Relaxed structures: P63/mmc Sr(0001) on R-3m Bi4Te3(10-14)

4 cells of Sr(0001) on 1 of Bi4Te3(10-14), with [11-20] along [1-210]; the film is strained by +4.2% and +2.1% in the plane and −1.2% along its normal. The learned potential PET-MAD placed the film on the substrate, for up to three pairs of terminations. DFT then relaxed up to 6 Å on each side of the interface, with the rest of the substrate held and the rest of the film rigid, and the same atoms of each slab alone.

The interface (Bi28Sr16Te21), relaxed in r2SCAN+rVV10:
65
Lattice="4.4539 0 0 0 15.1251 0 0 0 50.4" pbc="T T F"
Bi 2.225 0.629 6.938
Te 4.45 2.676 6.951
Bi 2.224 4.865 8.021
Te 0.003 7.001 8.269
Bi 2.225 9.457 8.98
Te 0 11.481 9.44
Bi 2.23 14.61 9.716
Bi 0.003 1.409 10.53
Te 2.227 4.144 10.871
Bi 4.452 6.239 11.425
Te 2.228 8.551 11.915
Bi 0 10.892 12.485
Te 2.227 12.925 13.117
Bi 0 0.67 13.447
Bi 2.227 2.652 14.097
Te 0 5.521 14.427
Bi 2.227 7.554 15.059
Te 0 9.879 15.586
Bi 2.227 12.204 16.112
Te 0 14.237 16.744
Bi 2.227 1.981 17.074
Bi 0 3.963 17.725
Te 2.227 6.833 18.054
Bi 0 8.866 18.686
Te 2.227 11.19 19.213
Bi 0 13.515 19.74
Te 2.227 0.423 20.372
Bi 0 3.293 20.701
Bi 2.227 5.275 21.352
Te 0 8.144 21.682
Bi 2.227 10.177 22.314
Te 0 12.502 22.84
Bi 2.227 14.827 23.367
Te 0 1.735 23.999
Bi 2.227 4.604 24.329
Bi 0 6.586 24.979
Te 2.227 9.456 25.309
Bi 0 11.489 25.941
Te 2.228 13.764 26.375
Bi 4.453 1.074 26.88
Te 2.227 3.027 27.38
Bi 0 5.602 27.942
Te 4.453 10.171 28.699
Bi 2.227 7.443 28.99
Bi 2.225 11.932 29.769
Bi 2.228 0.99 30.767
Te 0.001 3.149 30.771
Te 4.453 13.85 31.191
Sr 4.446 9.86 31.911
Bi 2.216 7.44 32.099
Sr 2.229 4.337 32.801
Sr 2.226 12.925 33.404
Sr 0.001 1.13 33.528
Sr 2.232 8.12 35.386
Sr 0.005 4.212 36.639
Sr 0.003 11.764 36.705
Sr 2.232 0.409 36.862
Sr 0.004 1.594 40.1
Sr 2.231 5.375 40.1
Sr 0.004 9.157 40.1
Sr 2.231 12.938 40.1
Sr 2.238 0.391 43.505
Sr 0.011 4.172 43.505
Sr 2.238 7.953 43.505
Sr 0.011 11.734 43.505

The strained slab of P63/mmc Sr(0001) alone (Sr16), relaxed in r2SCAN+rVV10:
16
Lattice="4.4539 0 0 0 15.1251 0 0 0 24" pbc="T T F"
Sr 0.015 1.655 6.855
Sr 2.239 5.438 6.858
Sr 0.012 9.22 6.855
Sr 2.239 13.002 6.855
Sr 2.236 0.446 10.261
Sr 0.006 4.228 10.259
Sr 2.234 8.01 10.262
Sr 0.007 11.791 10.261
Sr 0.004 1.586 13.74
Sr 2.231 5.367 13.74
Sr 0.004 9.149 13.74
Sr 2.231 12.93 13.74
Sr 2.239 0.382 17.145
Sr 0.012 4.164 17.145
Sr 2.239 7.945 17.145
Sr 0.012 11.726 17.145
